Relaxed structures from a DFT study of C on S's site in free-standing monolayer 2H-MoS2

They can include metastable forms and reference structures, such as a clean host or a free molecule. Learned potentials proposed many of the starting structures, and made any amorphous part.

A slab (CMo36S71, charge +2, net moment 2 μB), relaxed in r2SCAN+rVV10:
108
Lattice="19.0338 0 0 -9.5169 16.4837 0 0 0 19" pbc="T T F"
S -0.002 1.83 7.871
S 3.216 1.82 7.942
S 15.814 1.826 7.937
S 1.599 4.626 7.938
S 7.899 15.527 7.933
S 6.36 1.833 7.997
S 9.517 1.833 8.011
S 12.671 1.831 8
S -1.602 4.607 7.953
S 4.772 4.585 7.991
S 7.937 4.58 8.013
S 11.1 4.582 8.015
S 14.267 4.585 7.999
S -3.181 7.337 8.005
S 0 7.348 7.988
S 3.182 7.34 7.996
S 6.35 7.33 8.012
S 9.521 7.327 8.019
S 12.688 7.328 8.019
S -4.759 10.073 8.016
S -1.59 10.076 8.011
S 1.585 10.078 8.007
S 4.761 10.071 8.01
S 7.932 10.067 8.014
S 11.105 10.07 8.018
S -6.34 12.807 8.005
S -3.172 12.817 8.012
S -0.002 12.82 8.011
S 3.166 12.814 8.005
S 6.335 12.804 7.998
S 9.519 12.808 7.997
S -7.913 15.54 7.954
S -4.739 15.556 7.989
S -1.583 15.565 8.009
S 1.577 15.566 8.006
S 4.741 15.557 7.984
Mo 15.867 0 9.51
Mo 4.758 2.744 9.535
Mo 14.273 2.742 9.537
Mo 17.415 2.741 9.458
Mo 1.614 2.769 9.454
Mo -3.161 5.493 9.543
Mo 0.006 5.501 9.52
Mo 3.172 5.497 9.533
Mo -7.927 13.746 9.542
Mo 7.927 13.734 9.535
Mo -6.334 16.482 9.523
Mo 9.49 16.455 9.458
Mo 6.345 0.004 9.555
Mo 9.514 0.002 9.565
Mo 7.931 2.746 9.565
Mo 11.103 2.747 9.566
Mo 6.347 5.496 9.561
Mo 9.516 5.496 9.572
Mo 12.689 5.491 9.566
Mo -4.759 8.244 9.571
Mo -1.589 8.238 9.558
Mo 1.59 8.241 9.554
Mo 4.758 8.241 9.564
Mo 7.934 8.239 9.572
Mo 11.105 8.242 9.575
Mo -6.342 10.987 9.571
Mo -3.173 10.989 9.569
Mo -0.002 10.989 9.565
Mo 3.173 10.985 9.564
Mo 6.345 10.988 9.565
Mo 9.514 10.988 9.565
Mo -4.764 13.735 9.559
Mo -1.586 13.734 9.565
Mo 1.586 13.736 9.562
Mo 4.755 13.733 9.551
Mo 3.169 16.481 9.552
C 0.038 1.841 10.233
S 3.135 1.831 11.069
S 6.331 1.834 11.11
S 9.516 1.831 11.121
S 12.699 1.826 11.107
S 15.899 1.824 11.065
S -1.557 4.534 11.061
S 1.569 4.55 11.069
S 4.747 4.573 11.099
S 7.926 4.576 11.121
S 11.106 4.576 11.123
S 14.29 4.568 11.102
S -3.165 7.315 11.114
S 0.005 7.31 11.1
S 3.168 7.314 11.108
S 6.341 7.323 11.121
S 9.518 7.326 11.129
S 12.694 7.321 11.125
S -4.756 10.074 11.127
S -1.585 10.067 11.118
S 1.585 10.068 11.116
S 4.759 10.072 11.12
S 7.93 10.076 11.123
S 11.102 10.079 11.125
S -6.352 12.832 11.115
S -3.177 12.825 11.119
S 0.002 12.821 11.119
S 3.175 12.822 11.114
S 6.346 12.83 11.106
S 9.514 12.836 11.102
S -7.955 15.613 11.063
S -4.769 15.577 11.102
S -1.592 15.569 11.116
S 1.59 15.569 11.115
S 4.778 15.577 11.091
S 7.942 15.598 11.068

A slab (CMo36S71, charge +1, net moment 1 μB), relaxed in r2SCAN+rVV10:
108
Lattice="19.0338 0 0 -9.5169 16.4837 0 0 0 19" pbc="T T F"
S 0 1.832 7.86
S -1.601 4.623 7.95
S 1.603 4.62 7.95
S 3.204 1.827 7.963
S 6.36 1.831 8.012
S 9.517 1.83 8.021
S 12.675 1.833 8.013
S 15.831 1.826 7.965
S 4.769 4.582 8.005
S 7.934 4.579 8.023
S 11.101 4.578 8.024
S 14.265 4.582 8.006
S -3.178 7.341 8.008
S 0 7.348 7.993
S 3.18 7.342 8.007
S 6.35 7.327 8.02
S 9.516 7.322 8.025
S 12.684 7.328 8.021
S -4.76 10.072 8.018
S -1.588 10.083 8.013
S 1.59 10.082 8.013
S 4.759 10.072 8.018
S 7.93 10.068 8.02
S 11.105 10.067 8.019
S -6.336 12.807 8.007
S -3.165 12.817 8.015
S 0 12.821 8.017
S 3.166 12.818 8.016
S 6.338 12.806 8.008
S 9.516 12.808 8.002
S -7.897 15.539 7.956
S 7.899 15.54 7.958
S -4.737 15.555 7.996
S -1.581 15.568 8.017
S 1.582 15.567 8.018
S 4.736 15.555 7.998
Mo -1.585 2.77 9.468
Mo 1.587 2.766 9.469
Mo -3.169 5.496 9.546
Mo 0.002 5.494 9.523
Mo 3.168 5.497 9.545
Mo -7.928 13.738 9.545
Mo 7.927 13.741 9.546
Mo -6.337 16.477 9.532
Mo 6.335 16.475 9.534
Mo 9.52 16.468 9.469
Mo 6.345 0.001 9.567
Mo 9.518 -0.001 9.578
Mo 12.689 0.003 9.568
Mo 4.753 2.738 9.55
Mo 7.933 2.746 9.578
Mo 11.099 2.745 9.579
Mo 14.283 2.737 9.551
Mo 6.343 5.495 9.574
Mo 9.518 5.493 9.582
Mo 12.691 5.497 9.574
Mo -4.757 8.241 9.574
Mo -1.586 8.248 9.562
Mo 1.586 8.246 9.562
Mo 4.76 8.242 9.574
Mo 7.933 8.241 9.58
Mo 11.1 8.24 9.58
Mo -6.343 10.989 9.574
Mo -3.174 10.989 9.574
Mo 0.002 10.989 9.573
Mo 3.174 10.99 9.574
Mo 6.343 10.987 9.575
Mo 9.519 10.987 9.571
Mo -4.756 13.733 9.564
Mo -1.584 13.737 9.575
Mo 1.583 13.735 9.575
Mo 4.76 13.732 9.566
C -0.003 1.805 10.283
S 3.123 1.83 11.074
S 6.334 1.831 11.124
S 9.516 1.828 11.138
S 12.701 1.832 11.124
S 15.913 1.829 11.073
S 1.564 4.549 11.076
S -1.562 4.551 11.075
S 4.743 4.571 11.112
S 7.925 4.577 11.136
S 11.109 4.577 11.136
S 14.291 4.571 11.113
S -3.162 7.319 11.118
S 0 7.309 11.105
S 3.164 7.32 11.118
S 6.343 7.323 11.135
S 9.516 7.324 11.14
S 12.692 7.325 11.134
S -4.758 10.073 11.133
S -1.585 10.071 11.127
S 1.587 10.07 11.128
S 4.758 10.072 11.133
S 7.931 10.077 11.133
S 11.104 10.077 11.133
S -6.351 12.831 11.12
S -3.173 12.823 11.129
S -0.001 12.818 11.133
S 3.174 12.823 11.129
S 6.353 12.829 11.121
S 9.517 12.833 11.111
S -7.944 15.601 11.079
S -4.769 15.57 11.113
S -1.591 15.569 11.131
S 1.591 15.568 11.131
S 4.768 15.569 11.114
S 7.948 15.602 11.079

A slab (CMo36S71), relaxed in r2SCAN+rVV10:
108
Lattice="19.0338 0 0 -9.5169 16.4837 0 0 0 19" pbc="T T F"
S 0 1.831 7.849
S 3.208 1.819 7.974
S 6.36 1.829 8.023
S 9.518 1.832 8.035
S 12.675 1.829 8.023
S 15.827 1.819 7.974
S -1.593 4.615 7.974
S 1.594 4.615 7.974
S 4.764 4.581 8.018
S 7.934 4.58 8.036
S 11.101 4.58 8.036
S 14.271 4.581 8.018
S -3.177 7.339 8.023
S 3.178 7.34 8.023
S 6.348 7.327 8.036
S 9.517 7.326 8.04
S 12.687 7.327 8.036
S 0 7.351 8.009
S -4.758 10.073 8.035
S -1.587 10.081 8.03
S 1.588 10.081 8.03
S 4.759 10.073 8.035
S 7.931 10.07 8.036
S 11.104 10.07 8.036
S -6.335 12.809 8.023
S -3.166 12.816 8.03
S 0.001 12.82 8.033
S 3.167 12.816 8.03
S 6.336 12.809 8.023
S 9.517 12.815 8.018
S -7.902 15.543 7.974
S 7.903 15.543 7.974
S -4.736 15.555 8.009
S -1.578 15.565 8.03
S 1.58 15.565 8.03
S 4.737 15.555 8.009
Mo 0 0.012 9.481
Mo -1.575 2.741 9.481
Mo 1.576 2.741 9.481
Mo 0 5.503 9.543
Mo -6.337 16.479 9.543
Mo 6.338 16.479 9.543
Mo 9.517 -0.001 9.59
Mo 4.756 2.738 9.559
Mo 7.931 2.747 9.589
Mo 11.104 2.747 9.589
Mo 14.279 2.738 9.56
Mo -3.163 5.496 9.56
Mo 3.164 5.496 9.559
Mo 6.342 5.492 9.586
Mo 9.517 5.494 9.595
Mo 12.693 5.492 9.586
Mo -4.757 8.241 9.589
Mo -1.586 8.245 9.579
Mo 1.587 8.245 9.579
Mo 4.758 8.241 9.589
Mo 7.931 8.242 9.594
Mo 11.104 8.242 9.595
Mo -6.344 10.989 9.589
Mo -3.171 10.989 9.59
Mo 0.001 10.99 9.589
Mo 3.172 10.989 9.59
Mo 6.345 10.989 9.589
Mo 9.517 10.992 9.586
Mo -7.924 13.743 9.559
Mo -4.755 13.734 9.578
Mo -1.585 13.736 9.589
Mo 1.586 13.736 9.589
Mo 4.756 13.734 9.579
Mo 7.925 13.743 9.559
Mo -3.169 16.481 9.578
Mo 3.17 16.481 9.579
C 0 1.831 10.338
S 3.128 1.826 11.085
S 6.332 1.829 11.133
S 9.517 1.831 11.146
S 12.703 1.829 11.134
S 15.907 1.826 11.086
S -1.559 4.542 11.086
S 1.56 4.542 11.085
S 4.74 4.568 11.124
S 7.925 4.577 11.147
S 11.109 4.577 11.147
S 14.294 4.568 11.124
S -3.163 7.315 11.134
S 0.001 7.315 11.124
S 3.164 7.315 11.134
S 6.341 7.322 11.147
S 12.694 7.322 11.147
S -4.758 10.073 11.146
S -1.585 10.07 11.143
S 1.586 10.07 11.143
S 4.759 10.073 11.146
S 7.933 10.079 11.147
S 11.102 10.079 11.147
S -6.349 12.833 11.133
S -3.174 12.823 11.143
S 0 12.82 11.146
S 3.175 12.823 11.143
S 6.35 12.833 11.134
S 9.517 12.842 11.124
S -7.948 15.609 11.085
S -4.767 15.573 11.123
S -1.589 15.569 11.143
S 1.59 15.569 11.143
S 4.768 15.573 11.124
S 7.949 15.609 11.085
S 9.517 7.326 11.151

A slab (CMo36S71), relaxed in HSE06:
108
Lattice="18.902 0 0 -9.451 16.3696 0 0 0 19" pbc="T T F"
S 0 1.819 7.874
S 3.191 1.809 7.963
S 6.317 1.817 8.014
S 9.451 1.819 8.027
S 12.586 1.817 8.014
S 15.711 1.809 7.963
S 7.879 4.549 8.027
S 11.023 4.549 8.028
S -1.587 4.587 7.963
S 1.587 4.588 7.963
S 4.733 4.551 8.011
S 14.169 4.551 8.011
S -3.156 7.29 8.014
S 0 7.299 8.002
S 3.157 7.29 8.014
S 6.304 7.277 8.027
S 9.451 7.275 8.032
S 12.599 7.277 8.027
S -4.726 10.003 8.027
S -1.576 10.011 8.022
S 1.576 10.011 8.022
S 4.726 10.003 8.027
S 7.876 10 8.027
S 11.026 10 8.027
S -6.291 12.719 8.014
S -3.144 12.727 8.022
S 0 12.732 8.025
S 3.145 12.727 8.022
S 6.291 12.719 8.014
S 9.451 12.723 8.011
S -7.847 15.429 7.963
S -4.705 15.448 8.002
S 4.705 15.448 8.002
S 7.846 15.429 7.963
S -1.568 15.457 8.022
S 1.569 15.457 8.022
Mo 1.582 2.732 9.464
Mo 4.726 2.72 9.545
Mo 14.177 2.72 9.545
Mo 17.321 2.732 9.464
Mo -3.143 5.46 9.545
Mo 0 5.461 9.526
Mo 3.143 5.461 9.545
Mo -7.868 13.646 9.544
Mo 7.868 13.645 9.544
Mo -6.296 16.367 9.526
Mo 6.296 16.367 9.526
Mo 9.451 16.361 9.464
Mo 6.304 -0.001 9.562
Mo 9.451 -0.001 9.573
Mo 12.598 -0.001 9.562
Mo 7.876 2.728 9.573
Mo 11.027 2.728 9.573
Mo 6.299 5.456 9.57
Mo 9.451 5.456 9.578
Mo 12.603 5.456 9.57
Mo -4.725 8.185 9.573
Mo -1.576 8.188 9.562
Mo 1.576 8.188 9.562
Mo 4.725 8.185 9.573
Mo 7.876 8.185 9.578
Mo 11.027 8.185 9.578
Mo -6.3 10.913 9.573
Mo -3.15 10.913 9.573
Mo 0 10.914 9.572
Mo 3.15 10.913 9.573
Mo 6.301 10.913 9.573
Mo 9.451 10.915 9.57
Mo -4.723 13.639 9.562
Mo -1.574 13.641 9.572
Mo 1.575 13.641 9.572
Mo 4.723 13.639 9.562
C 0.001 1.818 10.288
S 3.109 1.815 11.064
S 6.289 1.817 11.11
S 9.451 1.818 11.122
S 12.614 1.817 11.11
S 15.794 1.816 11.064
S -1.551 4.512 11.064
S 1.552 4.513 11.064
S 4.709 4.537 11.1
S 7.871 4.546 11.123
S 11.031 4.546 11.123
S 14.193 4.538 11.1
S -3.142 7.266 11.11
S 0 7.262 11.098
S 3.143 7.266 11.11
S 6.297 7.272 11.123
S 9.451 7.275 11.126
S 12.605 7.272 11.123
S -4.725 10.004 11.122
S -1.574 10 11.118
S 1.574 10 11.118
S 4.725 10.004 11.122
S 7.877 10.009 11.122
S 11.025 10.009 11.122
S -6.305 12.743 11.11
S -3.153 12.734 11.118
S 0 12.732 11.121
S 3.153 12.734 11.118
S 6.305 12.743 11.11
S 9.451 12.751 11.1
S -7.894 15.498 11.064
S -4.737 15.467 11.097
S -1.579 15.461 11.118
S 1.579 15.461 11.118
S 4.737 15.467 11.098
S 7.893 15.497 11.064

A slab (CMo36S71, charge -1, net moment 1 μB), relaxed in r2SCAN+rVV10:
108
Lattice="19.0338 0 0 -9.5169 16.4837 0 0 0 19" pbc="T T F"
S 0 1.831 7.838
S 3.191 1.823 7.989
S 6.352 1.828 8.036
S 9.518 1.83 8.049
S 12.684 1.828 8.037
S 15.844 1.823 7.99
S -1.587 4.598 7.99
S 1.588 4.598 7.99
S 4.762 4.58 8.029
S 7.933 4.578 8.049
S 11.103 4.578 8.049
S 14.273 4.58 8.03
S -3.173 7.332 8.037
S 0 7.342 8.024
S 3.174 7.333 8.036
S 6.345 7.327 8.049
S 12.69 7.327 8.049
S -4.757 10.073 8.049
S -1.585 10.078 8.045
S 1.587 10.078 8.045
S 4.758 10.074 8.049
S 7.93 10.073 8.049
S 11.105 10.072 8.049
S -6.338 12.816 8.036
S -3.167 12.818 8.045
S 0.001 12.82 8.048
S 3.168 12.818 8.045
S 6.339 12.816 8.036
S 9.517 12.817 8.03
S -7.914 15.556 7.989
S -4.744 15.56 8.023
S -1.581 15.565 8.045
S 1.582 15.565 8.045
S 4.745 15.56 8.024
S 7.915 15.556 7.99
S 9.518 7.326 8.054
Mo 0 0.057 9.498
Mo -1.536 2.718 9.498
Mo 1.537 2.718 9.498
Mo 3.172 0 9.556
Mo 15.862 0 9.557
Mo 4.75 2.743 9.573
Mo 7.928 2.744 9.601
Mo 11.107 2.744 9.602
Mo 14.285 2.743 9.574
Mo -3.164 5.488 9.574
Mo 0.001 5.494 9.557
Mo 3.165 5.488 9.573
Mo 6.34 5.491 9.598
Mo 9.517 5.492 9.607
Mo 12.695 5.491 9.599
Mo -4.754 8.24 9.602
Mo -1.583 8.241 9.593
Mo 1.585 8.241 9.592
Mo 4.755 8.24 9.602
Mo 7.93 8.243 9.607
Mo 11.105 8.242 9.607
Mo -6.343 10.993 9.602
Mo -3.171 10.99 9.603
Mo 0.001 10.989 9.603
Mo 3.172 10.989 9.603
Mo 6.344 10.993 9.602
Mo 9.517 10.994 9.598
Mo -7.931 13.746 9.573
Mo -4.757 13.738 9.592
Mo -1.585 13.736 9.603
Mo 1.586 13.736 9.603
Mo 4.758 13.738 9.593
Mo 7.932 13.746 9.573
Mo -3.173 16.482 9.592
Mo 0.001 16.482 9.603
Mo 3.174 16.482 9.593
C 0.001 1.831 10.508
S 3.112 1.833 11.102
S 6.324 1.83 11.146
S 12.711 1.83 11.147
S 15.924 1.833 11.102
S -1.556 4.525 11.102
S 1.558 4.524 11.102
S 4.738 4.566 11.136
S 14.297 4.566 11.137
S -3.16 7.308 11.147
S 0.001 7.305 11.137
S 3.162 7.308 11.146
S -6.354 12.839 11.146
S 6.355 12.839 11.146
S 9.518 12.845 11.137
S -7.962 15.62 11.102
S -4.775 15.578 11.136
S 4.777 15.578 11.137
S 7.963 15.62 11.102
S 9.517 1.83 11.158
S 7.924 4.575 11.157
S 11.111 4.575 11.158
S 6.339 7.321 11.157
S 9.517 7.326 11.162
S 12.696 7.321 11.158
S -4.757 10.074 11.158
S -1.585 10.067 11.156
S 1.586 10.067 11.156
S 4.758 10.073 11.158
S 7.932 10.081 11.158
S 11.103 10.081 11.158
S -3.176 12.824 11.156
S 0 12.82 11.16
S 3.177 12.824 11.156
S -1.591 15.57 11.156
S 1.592 15.57 11.156

A slab (CMo36S71, charge -1, net moment 1 μB), relaxed in HSE06:
108
Lattice="18.902 0 0 -9.451 16.3696 0 0 0 19" pbc="T T F"
S 0 1.818 7.851
S 3.169 1.81 7.993
S 6.307 1.816 8.04
S 12.596 1.816 8.041
S 15.733 1.809 7.994
S 4.729 4.549 8.034
S 14.173 4.549 8.035
S -1.576 4.568 7.993
S 1.576 4.568 7.993
S -3.151 7.281 8.04
S 0 7.291 8.029
S 3.151 7.282 8.04
S -1.575 10.008 8.05
S 1.575 10.009 8.05
S -6.295 12.727 8.04
S -3.145 12.729 8.049
S 6.295 12.728 8.041
S 9.451 12.728 8.034
S -7.859 15.449 7.993
S 7.858 15.448 7.994
S -4.711 15.452 8.028
S -1.57 15.457 8.049
S 1.571 15.457 8.05
S 4.712 15.452 8.029
S 9.451 1.818 8.053
S 7.878 4.546 8.053
S 11.025 4.546 8.053
S 6.301 7.277 8.053
S 9.451 7.275 8.058
S 12.601 7.277 8.053
S -4.724 10.004 8.053
S 4.725 10.004 8.053
S 7.874 10.003 8.053
S 11.027 10.003 8.053
S 0 12.732 8.053
S 3.146 12.729 8.05
Mo 0 0.054 9.494
Mo -1.528 2.701 9.493
Mo 1.528 2.701 9.493
Mo 3.15 0 9.552
Mo 6.299 -0.001 9.588
Mo 9.451 -0.001 9.6
Mo 12.603 -0.002 9.589
Mo 15.752 0 9.554
Mo 4.717 2.725 9.569
Mo 7.873 2.726 9.597
Mo 11.03 2.726 9.598
Mo 14.186 2.725 9.57
Mo -3.143 5.45 9.57
Mo 0 5.456 9.553
Mo 3.143 5.45 9.569
Mo 6.297 5.454 9.594
Mo 9.451 5.455 9.602
Mo 12.606 5.454 9.594
Mo -4.721 8.183 9.597
Mo -1.573 8.184 9.589
Mo 1.573 8.184 9.589
Mo 4.722 8.183 9.598
Mo 7.875 8.186 9.602
Mo 11.028 8.186 9.602
Mo -6.3 10.917 9.597
Mo -3.149 10.913 9.599
Mo 0 10.913 9.6
Mo 3.15 10.914 9.6
Mo 6.3 10.917 9.598
Mo 9.451 10.918 9.594
Mo -4.725 13.643 9.588
Mo -1.575 13.641 9.599
Mo 1.575 13.641 9.6
Mo 4.725 13.643 9.589
Mo -7.877 13.651 9.569
Mo 7.877 13.651 9.57
C 0 1.819 10.504
S 3.09 1.82 11.09
S 6.28 1.818 11.133
S 9.451 1.818 11.146
S 12.622 1.818 11.134
S 15.813 1.821 11.091
S -1.546 4.493 11.09
S 1.547 4.494 11.09
S 4.705 4.535 11.124
S 7.869 4.544 11.145
S 11.033 4.544 11.145
S 14.197 4.535 11.125
S -3.139 7.257 11.134
S 0 7.255 11.125
S 3.14 7.257 11.134
S 6.295 7.271 11.145
S 9.451 7.275 11.149
S 12.608 7.271 11.145
S -4.725 10.004 11.145
S -1.574 9.997 11.144
S 1.574 9.997 11.144
S 4.725 10.004 11.146
S 7.877 10.011 11.145
S 11.026 10.011 11.145
S -3.155 12.736 11.144
S 0 12.732 11.148
S 3.155 12.736 11.144
S 6.311 12.75 11.135
S -6.31 12.75 11.133
S 9.451 12.756 11.125
S -7.907 15.512 11.09
S -4.743 15.471 11.124
S -1.581 15.462 11.144
S 1.581 15.462 11.144
S 4.743 15.47 11.125
S 7.908 15.512 11.091

A slab (CMo36S71, charge -2), relaxed in r2SCAN+rVV10:
108
Lattice="19.0338 0 0 -9.5169 16.4837 0 0 0 19" pbc="T T F"
S 0 1.832 7.819
S 3.175 1.83 8.021
S 15.86 1.83 8.022
S -1.587 4.581 8.022
S 1.588 4.582 8.021
S 4.764 4.581 8.049
S 0.001 7.329 8.049
S 9.517 12.814 8.05
S -7.93 15.565 8.022
S -4.756 15.566 8.049
S 7.931 15.565 8.023
S 6.348 1.825 8.054
S 9.518 1.826 8.068
S 12.687 1.825 8.056
S 7.933 4.575 8.066
S 11.103 4.575 8.067
S 14.272 4.581 8.05
S -3.168 7.331 8.055
S 3.17 7.332 8.054
S 6.343 7.329 8.066
S 9.518 7.326 8.071
S 12.692 7.328 8.067
S -4.754 10.075 8.067
S -1.583 10.077 8.067
S 1.585 10.077 8.067
S 4.755 10.076 8.067
S 7.927 10.074 8.067
S 11.108 10.073 8.067
S -6.338 12.82 8.055
S -3.168 12.821 8.067
S 0.001 12.821 8.07
S 3.169 12.821 8.068
S 6.339 12.821 8.055
S -1.584 15.564 8.067
S 1.586 15.564 8.067
S 4.757 15.566 8.051
Mo 0 0.11 9.538
Mo -1.492 2.694 9.537
Mo 1.494 2.694 9.536
Mo 3.164 0.004 9.585
Mo 15.871 0.005 9.586
Mo 7.928 2.74 9.619
Mo 11.108 2.741 9.62
Mo 4.759 2.75 9.596
Mo 14.277 2.751 9.598
Mo 0.001 5.485 9.585
Mo 3.176 5.492 9.596
Mo 6.343 5.493 9.615
Mo 9.518 5.491 9.623
Mo 12.693 5.493 9.616
Mo 15.86 5.492 9.597
Mo -4.75 8.241 9.62
Mo -1.582 8.239 9.614
Mo 1.583 8.239 9.614
Mo 4.752 8.242 9.619
Mo 7.928 8.243 9.623
Mo 11.107 8.243 9.623
Mo -6.34 10.995 9.62
Mo -3.169 10.99 9.623
Mo 0.001 10.99 9.625
Mo 3.17 10.99 9.624
Mo 6.342 10.995 9.62
Mo 9.518 10.991 9.616
Mo -4.759 13.741 9.614
Mo -1.585 13.736 9.625
Mo 1.586 13.736 9.625
Mo 4.76 13.741 9.615
Mo 7.935 13.734 9.597
Mo 11.1 13.734 9.597
Mo -3.176 16.481 9.614
Mo 0.001 16.48 9.623
Mo 3.178 16.482 9.615
C 0.001 1.833 10.586
S 3.113 1.843 11.13
S 15.923 1.844 11.132
S -1.565 4.521 11.131
S 1.567 4.521 11.13
S -7.971 15.613 11.131
S 7.973 15.613 11.132
S 6.325 1.83 11.168
S 9.517 1.829 11.176
S 12.71 1.83 11.169
S 4.744 4.57 11.156
S 7.925 4.574 11.174
S 11.11 4.574 11.174
S 14.291 4.57 11.157
S -3.16 7.309 11.169
S 0.001 7.299 11.16
S 3.162 7.309 11.168
S 6.339 7.322 11.174
S 9.517 7.325 11.176
S 12.697 7.323 11.174
S -4.756 10.074 11.176
S -1.584 10.066 11.176
S 1.585 10.066 11.176
S 4.757 10.074 11.176
S 7.931 10.08 11.174
S 11.105 10.08 11.174
S -6.353 12.838 11.169
S -3.177 12.825 11.176
S 0 12.82 11.181
S 3.178 12.825 11.177
S 6.354 12.838 11.17
S 9.518 12.837 11.157
S -4.782 15.581 11.16
S -1.592 15.57 11.176
S 1.593 15.57 11.177
S 4.783 15.581 11.161

A slab (CMo36S71, charge -2, net moment 2 μB), relaxed in r2SCAN+rVV10:
108
Lattice="19.0338 0 0 -9.5169 16.4837 0 0 0 19" pbc="T T F"
S 0.001 1.831 7.837
S 3.191 1.823 7.991
S 6.35 1.829 8.041
S 12.685 1.829 8.041
S 15.844 1.823 7.992
S -1.586 4.598 7.993
S 1.587 4.598 7.992
S 4.761 4.579 8.035
S 14.273 4.579 8.035
S -3.173 7.332 8.04
S 0 7.341 8.029
S 3.175 7.332 8.04
S -6.338 12.816 8.041
S 6.339 12.817 8.041
S 9.517 12.817 8.035
S -7.915 15.557 7.993
S -4.745 15.559 8.028
S 4.745 15.559 8.028
S 7.916 15.557 7.993
S 9.517 1.83 8.055
S 7.933 4.578 8.054
S 11.102 4.578 8.054
S 6.344 7.327 8.055
S 9.517 7.325 8.06
S 12.691 7.327 8.055
S -4.757 10.072 8.055
S -1.585 10.078 8.051
S 1.586 10.078 8.051
S 4.758 10.072 8.055
S 7.931 10.073 8.055
S 11.104 10.073 8.055
S -3.168 12.819 8.051
S 0 12.819 8.054
S 3.169 12.818 8.051
S -1.58 15.565 8.05
S 1.582 15.566 8.051
Mo 0 0.06 9.499
Mo -1.534 2.717 9.498
Mo 1.536 2.717 9.498
Mo 3.172 0.002 9.558
Mo 9.517 -0.001 9.606
Mo 15.863 0.002 9.558
Mo 4.747 2.741 9.575
Mo 7.926 2.745 9.605
Mo 11.108 2.745 9.605
Mo 14.288 2.741 9.575
Mo -3.162 5.488 9.576
Mo 0.001 5.492 9.558
Mo 3.162 5.488 9.576
Mo 6.34 5.49 9.601
Mo 9.517 5.492 9.61
Mo 12.695 5.49 9.601
Mo -4.753 8.239 9.605
Mo -1.585 8.239 9.595
Mo 1.585 8.239 9.595
Mo 4.754 8.238 9.605
Mo 7.93 8.242 9.61
Mo 11.105 8.242 9.61
Mo -6.343 10.994 9.605
Mo -3.171 10.989 9.607
Mo 0.001 10.988 9.606
Mo 3.172 10.989 9.607
Mo 6.344 10.994 9.605
Mo 9.517 10.996 9.601
Mo -7.931 13.747 9.576
Mo -4.759 13.739 9.595
Mo -1.585 13.736 9.606
Mo 1.586 13.736 9.606
Mo 4.759 13.739 9.595
Mo 7.932 13.747 9.576
Mo -3.175 16.482 9.595
Mo 3.176 16.482 9.595
C 0 1.831 10.507
S 3.11 1.833 11.102
S 6.322 1.831 11.146
S 12.713 1.83 11.146
S 15.925 1.834 11.102
S -1.555 4.523 11.102
S 1.556 4.523 11.102
S 4.736 4.564 11.136
S 14.298 4.564 11.136
S -3.161 7.308 11.147
S 0 7.303 11.136
S 3.162 7.307 11.147
S -6.353 12.84 11.147
S 6.354 12.84 11.146
S 9.517 12.845 11.137
S -7.963 15.622 11.101
S -4.777 15.578 11.137
S 4.778 15.578 11.137
S 7.964 15.621 11.102
S 9.517 1.83 11.158
S 7.925 4.575 11.159
S 11.11 4.576 11.159
S 6.338 7.321 11.158
S 9.517 7.325 11.163
S 12.697 7.321 11.158
S -4.757 10.072 11.159
S -1.584 10.066 11.156
S 1.585 10.067 11.156
S 4.758 10.072 11.159
S 7.933 10.082 11.158
S 11.102 10.082 11.158
S -3.178 12.825 11.156
S 0 12.819 11.16
S 3.179 12.825 11.156
S -1.591 15.571 11.156
S 1.592 15.571 11.156
